Relaxed structures from a DFT study of Co on Ge's site at the 90° Shockley partial in Ge (Fd-3m)

They can include metastable forms and reference structures, such as a clean host or a free molecule. Learned potentials proposed many of the starting structures, and made any amorphous part.

The defect in the dipole's cell (CoGe575, charge -1, net moment 2 μB), relaxed in r2SCAN:
576
Lattice="19.6782 -19.7375 0.0104 21.9969 19.7375 -0.0297 0 0 16.0607" pbc="T T T"
Ge 20.493 -16.856 0.024
Ge 22.775 -16.02 0.018
Ge 15.727 -13.561 0.02
Ge 22.688 -13.562 0.013
Ge 18.046 -12.734 0.019
Ge 24.967 -12.698 0.008
Ge 11.007 -10.294 0.018
Ge 18.02 -10.266 0.012
Ge 24.943 -10.256 0.003
Ge 20.343 -9.448 0.009
Ge 20.378 -6.985 0.007
Ge 15.733 -6.156 0.003
Ge 22.704 -6.162 0.002
Ge 29.573 -6.208 0.008
Ge 8.607 -6.142 0.012
Ge 29.614 -3.768 0.004
Ge 8.521 -3.666 0.002
Ge 15.837 -3.687 0.002
Ge 22.815 -3.699 0.001
Ge 3.813 -2.878 0.028
Ge 18.212 -2.877 0
Ge 18.532 -0.425 0.007
Ge 38.184 -0.431 0.036
Ge 1.111 0.415 0.045
Ge 7.668 2.916 -0.002
Ge 21.16 2.871 -0.001
Ge 35.493 2.855 -0.006
Ge 14.359 3.018 0.016
Ge 30.647 3.571 0.034
Ge 23.509 3.701 -0.005
Ge 37.809 3.709 0.006
Ge 16.662 3.764 0.002
Ge 30.66 6.078 0.012
Ge 16.721 6.2 0.005
Ge 23.613 6.163 -0.003
Ge 33.004 6.938 -0.005
Ge 19.025 7.009 -0.002
Ge 25.955 6.973 -0.002
Ge 25.981 9.443 -0.001
Ge 12.156 9.454 -0.015
Ge 19.04 9.458 0.005
Ge 14.454 10.254 0.023
Ge 21.344 10.286 -0.003
Ge 28.315 10.259 0.01
Ge 21.3 12.745 0.001
Ge 28.284 12.738 -0.001
Ge 16.689 13.564 0.015
Ge 23.607 13.565 -0.004
Ge 23.505 16.026 0
Ge 18.836 16.848 0.021
Ge 36.238 -3.721 0.082
Ge 31.913 -3.007 0.131
Ge 3.479 -0.415 0.089
Ge 7.944 0.447 0.076
Ge 14.424 12.685 0.059
Ge 13.926 0.641 0.274
Ge 32.723 -0.723 0.54
Ge 11.604 0.647 1.306
Co 34.719 -0.499 1.832
Ge 11.041 2.999 1.842
Ge 12.196 -6.08 1.945
Ge 12.232 -3.575 1.876
Ge 28.947 -0.474 1.924
Ge 24.366 0.404 1.927
Ge 8.71 7.061 1.937
Ge 17.032 -16.857 2.033
Ge 19.326 -16.016 2.03
Ge 19.229 -13.557 2.023
Ge 26.118 -13.532 2
Ge 14.506 -12.784 2.028
Ge 21.532 -12.731 2.018
Ge 14.504 -10.29 2.014
Ge 21.503 -10.273 2.013
Ge 28.371 -10.256 1.981
Ge 16.842 -9.457 2.022
Ge 30.684 -9.503 2
Ge 9.838 -9.434 2.027
Ge 23.806 -9.438 2.012
Ge 30.676 -7.087 2.006
Ge 16.878 -6.978 2.023
Ge 23.84 -6.985 2.008
Ge 9.84 -6.924 2.014
Ge 19.224 -6.166 2.017
Ge 26.152 -6.169 1.998
Ge 5.022 -3.688 2.04
Ge 19.335 -3.699 2.018
Ge 26.254 -3.714 1.996
Ge 21.686 -2.872 2.005
Ge 28.575 -2.924 2.027
Ge 7.346 -2.827 2.047
Ge 14.679 -2.815 1.987
Ge 21.987 -0.418 1.985
Ge 17.497 0.424 2.036
Ge 39.335 0.413 2.012
Ge 4.255 2.885 2.019
Ge 17.722 2.881 2.013
Ge 24.673 2.859 1.987
Ge 27.07 3.64 1.979
Ge 34.207 3.551 2.024
Ge 20.045 3.707 2.007
Ge 6.501 3.764 1.983
Ge 13.271 3.896 1.997
Ge 27.136 6.124 1.991
Ge 34.166 6.063 2.005
Ge 20.146 6.165 2.006
Ge 13.297 6.301 2.01
Ge 29.499 6.916 2.033
Ge 15.607 7.034 2.013
Ge 22.466 6.996 2.003
Ge 29.508 9.423 2.014
Ge 15.607 9.46 2.025
Ge 22.495 9.458 2.006
Ge 17.897 10.288 2.01
Ge 24.817 10.28 2.003
Ge 17.847 12.733 2.013
Ge 24.786 12.748 2.006
Ge 20.135 13.564 2.009
Ge 27.107 13.58 2.006
Ge 20.025 16.016 2.011
Ge 22.308 16.848 2.003
Ge 21.989 19.31 2.006
Ge 32.957 -6.286 2.1
Ge 35.116 -2.803 2.096
Ge 15.181 -0.384 2.084
Ge 4.656 0.433 2.095
Ge 31.771 2.732 2.093
Ge 32.952 -3.869 2.153
Ge 7.074 -0.356 2.2
Ge 31.315 0.278 2.365
Ge 11.74 -0.357 3.611
Ge 35.812 0.284 3.769
Ge 11.127 -2.764 3.911
Ge 27.745 0.369 3.887
Ge 9.883 3.85 3.863
Ge 9.87 6.273 3.921
Ge 20.503 -16.852 4.037
Ge 22.782 -16.012 4.036
Ge 15.729 -13.583 4.027
Ge 22.685 -13.561 4.026
Ge 18.047 -12.746 4.028
Ge 24.973 -12.731 4.018
Ge 11.005 -10.297 4.032
Ge 18.024 -10.279 4.024
Ge 24.937 -10.287 4.015
Ge 20.345 -9.456 4.02
Ge 27.229 -9.471 3.997
Ge 13.334 -9.424 4.012
Ge 20.382 -6.994 4.018
Ge 27.233 -7.044 4.007
Ge 13.35 -6.919 3.988
Ge 29.542 -6.318 4.011
Ge 22.703 -6.163 4.014
Ge 8.677 -6.053 4.033
Ge 15.714 -6.127 4.028
Ge 29.568 -3.915 4.026
Ge 36.288 -3.766 4.015
Ge 22.814 -3.705 4.007
Ge 15.791 -3.646 4.034
Ge 8.663 -3.532 4.027
Ge 3.786 -2.887 4.038
Ge 18.188 -2.862 4.027
Ge 25.14 -2.883 3.997
Ge 3.459 -0.423 4.042
Ge 25.408 -0.429 3.958
Ge 38.203 -0.431 4.002
Ge 1.129 0.421 4.019
Ge 20.885 0.417 4.026
Ge 28.193 2.807 4.018
Ge 35.512 2.766 4
Ge 14.294 2.907 3.981
Ge 21.173 2.873 4.01
Ge 7.616 3.014 4.017
Ge 16.608 3.71 4.016
Ge 23.524 3.698 3.995
Ge 37.804 3.686 4
Ge 16.698 6.163 4.019
Ge 23.625 6.166 4.002
Ge 33.001 6.933 4.014
Ge 19.007 6.986 4.012
Ge 25.971 6.978 3.996
Ge 12.157 7.067 4.014
Ge 19.03 9.439 4.012
Ge 12.15 9.485 4.02
Ge 26 9.459 4.003
Ge 14.462 10.242 4.041
Ge 21.334 10.273 4.014
Ge 28.339 10.294 4.012
Ge 21.293 12.731 4.014
Ge 28.332 12.792 4.007
Ge 16.711 13.534 4.033
Ge 23.596 13.555 4.011
Ge 23.488 16.013 4.008
Ge 18.869 16.845 4.019
Ge 18.51 -0.409 4.082
Ge 14.036 0.445 4.063
Ge 30.639 3.552 4.116
Ge 30.656 6.065 4.07
Ge 14.446 12.663 4.07
Ge 31.799 -3.039 4.174
Ge 8.044 0.625 4.303
Ge 31.293 -0.678 4.704
Ge 10.354 0.637 5.345
Ge 28.958 -0.641 5.731
Ge 34.959 -0.441 5.932
Ge 10.919 2.978 5.872
Ge 17.019 -16.863 6.042
Ge 19.318 -16.025 6.046
Ge 19.223 -13.565 6.039
Ge 26.12 -13.512 6.04
Ge 14.553 -12.74 6.031
Ge 21.526 -12.74 6.036
Ge 14.526 -10.261 6.017
Ge 21.493 -10.282 6.032
Ge 28.385 -10.261 5.999
Ge 23.796 -9.456 6.022
Ge 30.685 -9.464 6.036
Ge 9.834 -9.438 6.038
Ge 16.86 -9.444 6.028
Ge 16.893 -6.974 6.023
Ge 23.82 -7.007 6.023
Ge 30.684 -7.043 6.043
Ge 9.838 -6.933 6.037
Ge 19.236 -6.164 6.023
Ge 26.125 -6.202 6.014
Ge 12.189 -6.087 6.012
Ge 26.19 -3.764 6.015
Ge 5.005 -3.71 6.033
Ge 19.349 -3.702 6.02
Ge 12.217 -3.584 5.987
Ge 28.492 -3.017 5.999
Ge 21.699 -2.871 6.015
Ge 35.187 -2.917 6.036
Ge 7.308 -2.822 6.023
Ge 22.009 -0.42 6.019
Ge 24.352 0.42 5.986
Ge 39.378 0.412 5.984
Ge 4.263 2.899 6.033
Ge 17.71 2.873 6.025
Ge 24.65 2.874 6.011
Ge 13.231 3.739 5.998
Ge 20.042 3.698 6.015
Ge 27.025 3.68 6.002
Ge 34.325 3.659 6.013
Ge 6.514 3.79 6.045
Ge 34.232 6.138 6.014
Ge 13.266 6.184 6.006
Ge 20.144 6.161 6.018
Ge 27.116 6.152 6.013
Ge 8.729 7.044 5.956
Ge 15.573 6.986 6.028
Ge 22.469 6.984 6.013
Ge 29.472 6.955 6.041
Ge 15.592 9.425 6.044
Ge 22.495 9.447 6.017
Ge 29.497 9.448 6.026
Ge 17.892 10.248 6.025
Ge 24.817 10.266 6.014
Ge 17.86 12.691 6.022
Ge 24.781 12.734 6.014
Ge 20.14 13.555 6.025
Ge 27.099 13.562 6.014
Ge 20.042 16.011 6.017
Ge 22.325 16.85 6.021
Ge 22.05 19.32 6.011
Ge 32.984 -6.268 6.085
Ge 32.969 -3.846 6.138
Ge 14.633 -2.813 6.067
Ge 6.794 -0.384 6.131
Ge 4.49 0.431 6.074
Ge 17.328 0.429 6.092
Ge 32.005 2.786 6.12
Ge 14.899 -0.346 6.202
Ge 32.668 0.377 6.405
Ge 10.22 -0.39 7.626
Ge 27.954 0.342 7.825
Ge 10.845 -2.801 7.919
Ge 25.53 -0.432 7.943
Ge 36.048 0.378 7.934
Ge 9.885 3.838 7.913
Ge 15.733 -13.563 8.047
Ge 22.693 -13.558 8.043
Ge 18.051 -12.734 8.048
Ge 24.972 -12.694 8.039
Ge 11.005 -10.293 8.046
Ge 18.021 -10.267 8.042
Ge 24.947 -10.251 8.033
Ge 13.343 -9.451 8.025
Ge 20.343 -9.448 8.039
Ge 27.249 -9.434 8.007
Ge 13.376 -6.962 8.002
Ge 20.376 -6.985 8.037
Ge 27.271 -6.994 8.021
Ge 15.732 -6.156 8.032
Ge 22.701 -6.162 8.031
Ge 29.578 -6.194 8.042
Ge 8.604 -6.139 8.042
Ge 36.317 -3.797 8.025
Ge 8.518 -3.664 8.033
Ge 15.837 -3.687 8.032
Ge 22.809 -3.7 8.03
Ge 29.616 -3.748 8.046
Ge 18.211 -2.877 8.028
Ge 25.141 -2.876 8.018
Ge 18.534 -0.425 8.033
Ge 38.35 -0.433 8.015
Ge 20.872 0.418 8.008
Ge 28.218 2.81 7.973
Ge 35.525 2.816 8.032
Ge 7.667 2.916 8.029
Ge 21.16 2.872 8.026
Ge 14.359 3.017 8.046
Ge 30.632 3.579 8.049
Ge 23.509 3.701 8.02
Ge 37.825 3.707 8.032
Ge 16.663 3.762 8.032
Ge 30.654 6.085 8.035
Ge 16.722 6.197 8.035
Ge 23.612 6.163 8.025
Ge 9.863 6.259 7.966
Ge 33 6.938 8.016
Ge 12.162 7.032 8.008
Ge 19.027 7.006 8.03
Ge 25.954 6.972 8.024
Ge 25.979 9.443 8.028
Ge 12.158 9.452 8.015
Ge 19.044 9.454 8.036
Ge 21.348 10.281 8.028
Ge 28.312 10.26 8.036
Ge 21.307 12.737 8.03
Ge 28.282 12.74 8.028
Ge 16.719 13.507 8.025
Ge 23.612 13.563 8.027
Ge 23.511 16.023 8.028
Ge 18.889 16.833 8.029
Ge 20.502 -16.854 8.055
Ge 22.782 -16.016 8.05
Ge 3.818 -2.878 8.059
Ge 3.495 -0.413 8.126
Ge 1.138 0.418 8.083
Ge 7.938 0.447 8.109
Ge 14.458 10.25 8.053
Ge 14.433 12.681 8.085
Ge 31.927 -2.99 8.171
Ge 13.927 0.64 8.305
Ge 32.495 -0.646 8.679
Ge 11.604 0.647 9.336
Ge 34.792 -0.635 9.747
Ge 12.232 -3.574 9.906
Ge 11.042 2.999 9.872
Ge 26.121 -13.529 10.031
Ge 21.534 -12.73 10.048
Ge 14.499 -10.295 10.042
Ge 21.502 -10.273 10.043
Ge 28.376 -10.252 10.011
Ge 30.69 -9.498 10.03
Ge 23.805 -9.439 10.042
Ge 30.684 -7.08 10.034
Ge 23.836 -6.987 10.038
Ge 9.839 -6.921 10.043
Ge 19.221 -6.168 10.047
Ge 26.146 -6.17 10.029
Ge 12.195 -6.079 9.975
Ge 19.33 -3.7 10.048
Ge 26.24 -3.716 10.028
Ge 21.679 -2.873 10.034
Ge 14.68 -2.814 10.017
Ge 21.976 -0.419 10.013
Ge 28.806 -0.449 9.962
Ge 24.348 0.407 9.956
Ge 39.371 0.422 10.044
Ge 17.725 2.88 10.044
Ge 24.664 2.861 10.017
Ge 34.172 3.534 10.024
Ge 27.059 3.644 10.007
Ge 20.047 3.706 10.039
Ge 6.503 3.766 10.015
Ge 13.272 3.895 10.027
Ge 27.131 6.127 10.021
Ge 34.157 6.057 10.021
Ge 20.147 6.165 10.04
Ge 13.299 6.299 10.04
Ge 15.61 7.03 10.043
Ge 22.468 6.994 10.035
Ge 8.713 7.064 9.968
Ge 29.505 9.428 10.041
Ge 22.495 9.457 10.04
Ge 17.902 10.282 10.045
Ge 24.817 10.279 10.036
Ge 17.859 12.726 10.049
Ge 24.784 12.748 10.04
Ge 20.146 13.557 10.041
Ge 27.107 13.58 10.039
Ge 20.04 16.007 10.038
Ge 22.319 16.847 10.035
Ge 22.014 19.311 10.047
Ge 17.042 -16.851 10.061
Ge 19.335 -16.013 10.063
Ge 19.232 -13.555 10.053
Ge 14.502 -12.792 10.051
Ge 16.839 -9.461 10.051
Ge 9.835 -9.43 10.053
Ge 16.875 -6.981 10.053
Ge 32.972 -6.285 10.128
Ge 5.019 -3.688 10.075
Ge 35.22 -3.021 10.054
Ge 28.553 -2.913 10.061
Ge 7.344 -2.826 10.081
Ge 15.184 -0.384 10.114
Ge 4.653 0.433 10.138
Ge 17.502 0.423 10.065
Ge 31.712 2.76 10.128
Ge 4.257 2.886 10.053
Ge 29.492 6.923 10.058
Ge 15.612 9.456 10.055
Ge 32.956 -3.862 10.183
Ge 7.071 -0.356 10.238
Ge 31.099 0.347 10.399
Ge 11.742 -0.357 11.641
Ge 35.759 0.361 11.834
Ge 11.128 -2.764 11.942
Ge 27.671 0.379 11.948
Ge 9.885 3.851 11.893
Ge 24.972 -12.732 12.049
Ge 24.936 -10.287 12.045
Ge 27.229 -9.47 12.026
Ge 13.333 -9.424 12.041
Ge 20.378 -6.996 12.048
Ge 27.233 -7.043 12.035
Ge 13.35 -6.92 12.017
Ge 29.543 -6.314 12.037
Ge 22.698 -6.166 12.044
Ge 29.57 -3.909 12.045
Ge 22.805 -3.708 12.037
Ge 25.126 -2.885 12.03
Ge 25.358 -0.427 12.003
Ge 38.162 -0.432 11.982
Ge 35.482 2.83 12.007
Ge 14.296 2.907 12.011
Ge 21.173 2.872 12.043
Ge 7.618 3.014 12.048
Ge 16.61 3.71 12.047
Ge 23.524 3.697 12.03
Ge 37.802 3.689 12.026
Ge 23.625 6.165 12.036
Ge 9.871 6.274 11.951
Ge 32.994 6.936 12.035
Ge 19.007 6.989 12.047
Ge 25.971 6.977 12.03
Ge 12.159 7.068 12.043
Ge 12.152 9.485 12.049
Ge 26 9.458 12.037
Ge 21.333 10.275 12.049
Ge 28.339 10.293 12.044
Ge 28.332 12.791 12.04
Ge 23.594 13.557 12.047
Ge 23.48 16.015 12.049
Ge 18.884 16.852 12.044
Ge 20.5 -16.852 12.073
Ge 22.78 -16.013 12.069
Ge 15.723 -13.58 12.055
Ge 22.684 -13.562 12.058
Ge 18.044 -12.748 12.058
Ge 11.002 -10.294 12.055
Ge 18.02 -10.281 12.054
Ge 20.342 -9.459 12.05
Ge 8.677 -6.054 12.064
Ge 15.713 -6.127 12.058
Ge 36.316 -3.764 12.101
Ge 15.791 -3.646 12.065
Ge 8.664 -3.533 12.058
Ge 3.781 -2.887 12.075
Ge 18.188 -2.862 12.058
Ge 3.448 -0.423 12.089
Ge 18.512 -0.409 12.115
Ge 1.109 0.419 12.078
Ge 14.039 0.445 12.093
Ge 20.887 0.416 12.062
Ge 28.168 2.813 12.054
Ge 30.642 6.084 12.099
Ge 16.699 6.164 12.051
Ge 19.028 9.444 12.054
Ge 14.466 10.238 12.068
Ge 14.449 12.658 12.101
Ge 21.29 12.734 12.055
Ge 16.713 13.531 12.067
Ge 31.801 -3.022 12.2
Ge 30.608 3.581 12.159
Ge 8.046 0.626 12.337
Ge 31.231 -0.664 12.685
Ge 10.358 0.638 13.375
Ge 28.929 -0.656 13.749
Ge 34.878 -0.424 13.944
Ge 10.921 2.979 13.902
Ge 14.525 -10.259 14.047
Ge 28.383 -10.264 14.028
Ge 26.121 -6.209 14.043
Ge 12.19 -6.088 14.042
Ge 26.183 -3.772 14.04
Ge 12.219 -3.585 14.018
Ge 28.485 -3.031 14.025
Ge 21.698 -2.872 14.05
Ge 24.345 0.419 14.043
Ge 39.253 0.403 14.043
Ge 24.648 2.874 14.049
Ge 13.232 3.741 14.028
Ge 20.042 3.698 14.048
Ge 27.022 3.68 14.048
Ge 34.3 3.687 14.043
Ge 13.266 6.186 14.036
Ge 27.117 6.152 14.05
Ge 34.221 6.157 14.038
Ge 8.729 7.042 13.986
Ge 22.469 6.984 14.045
Ge 24.818 10.266 14.046
Ge 24.78 12.734 14.047
Ge 27.1 13.56 14.046
Ge 16.994 -16.862 14.078
Ge 19.303 -16.034 14.076
Ge 19.213 -13.571 14.071
Ge 26.119 -13.514 14.071
Ge 14.548 -12.738 14.062
Ge 21.519 -12.746 14.067
Ge 21.488 -10.287 14.062
Ge 23.792 -9.461 14.052
Ge 30.683 -9.467 14.064
Ge 9.836 -9.441 14.069
Ge 16.859 -9.443 14.058
Ge 16.892 -6.974 14.054
Ge 23.816 -7.012 14.052
Ge 30.682 -7.048 14.068
Ge 9.84 -6.935 14.067
Ge 32.981 -6.276 14.11
Ge 19.235 -6.165 14.055
Ge 5.005 -3.711 14.066
Ge 19.348 -3.703 14.052
Ge 35.16 -2.894 14.087
Ge 7.308 -2.823 14.054
Ge 14.634 -2.813 14.098
Ge 22.004 -0.421 14.063
Ge 4.492 0.431 14.109
Ge 17.328 0.429 14.124
Ge 31.986 2.801 14.136
Ge 4.263 2.898 14.065
Ge 17.71 2.873 14.057
Ge 6.514 3.79 14.076
Ge 20.144 6.161 14.051
Ge 15.573 6.989 14.058
Ge 29.471 6.958 14.082
Ge 15.59 9.428 14.077
Ge 22.495 9.448 14.051
Ge 29.498 9.449 14.061
Ge 17.884 10.267 14.063
Ge 17.842 12.716 14.078
Ge 20.126 13.568 14.061
Ge 20.017 16.029 14.073
Ge 22.307 16.856 14.061
Ge 21.973 19.319 14.053
Ge 32.955 -3.858 14.162
Ge 6.796 -0.385 14.164
Ge 14.899 -0.346 14.233
Ge 32.586 0.387 14.376
Ge 10.224 -0.39 15.655
Ge 10.846 -2.802 15.949
Ge 28.004 0.329 15.873
Ge 9.886 3.838 15.943
Ge 27.244 -9.442 16.036
Ge 13.377 -6.962 16.033
Ge 27.268 -7.004 16.049
Ge 25.15 -2.877 16.049
Ge 25.561 -0.435 15.986
Ge 20.869 0.418 16.047
Ge 35.809 0.4 16.036
Ge 28.233 2.803 16.009
Ge 9.862 6.259 15.996
Ge 12.161 7.034 16.038
Ge 13.344 -9.451 16.058
